Crystal record: CdAl4P4S (R3m)

CdAl4P4S was modelled from CdAl4P4Se (R3m; itself a constructed crystal) by replacing Se by S.

The geometry is from HSE06 (our DFT code, 420 eV cutoff) under symmetry constraints. Values from r2SCAN (our DFT code) and the machine-learned potential MACE-MPA-0 follow a separate relaxation.

Computing times, on virtual CPUs of a shared AMD EPYC server
Method | k-points | One run
HSE06 (our DFT code) | 7×7×7 | 61 s on 8 CPUs
HSE06 (VASP) | 4×4×4 | not given
r2SCAN (our DFT code) | 7×7×7 | 1.7 min on 1 CPU
r2SCAN+D4 (our DFT code) | 7×7×7 | 2 min on 1 CPU
HSE12 (our DFT code) | 4×4×4 | 71 s on 2 CPUs
MACE-MPA-0 | n/a | under 1 s on 1 CPU
One run is the wall time to compute the 10-atom cell from scratch, at fixed geometry with those k-points, plus any analysis of its bands, orbitals and charges, which differs between methods. Semilocal runs correct the energies, forces and stresses of HSE06 (VASP) for a coarse k-mesh, and a single run's time leaves them out.

The formation energy's elemental references include orthorhombic P and the S8 molecule.

Property | Method and value
Band gap (eV) | HSE06 gives 2.45, r2SCAN gives 2.08
Formation energy (eV/atom) | HSE06 gives −0.742, r2SCAN gives −0.763, MACE-MPA-0 gives −0.616
Volume per atom (Å³) | HSE06 gives 21.29, r2SCAN gives 21.30, MACE-MPA-0 gives 21.62
Bulk modulus (GPa) | MACE-MPA-0 gives 85
Harmonic-mean electron mass (m_e) | r2SCAN gives 0.353
Harmonic-mean hole mass (m_e) | r2SCAN gives 0.44

In HSE06 the gap is indirect; the valence edge is mainly P p; the conduction edge is mainly Al p and P s.

At 0 K, PBEsol in our DFT code finds no imaginary vibration at the zone centre.

The crystal is trigonal (R3m). Its primitive cell in POSCAR format:
CdAl4P4S
1.0
1.9514 3.3799 0
-1.9514 3.3799 0
0 -2.2533 16.1411
Al P S Cd
4 4 1 1
Direct
0.8052 0.8052 0.4156
0.6019 0.6019 0.8057
0.407 0.407 0.2211
0.2036 0.2036 0.6107
0.9509 0.9509 0.8526
0.756 0.756 0.268
0.5527 0.5527 0.6581
0.1544 0.1544 0.4631
0.3602 0.3602 0.0807
0.0025 0.0025 0.0075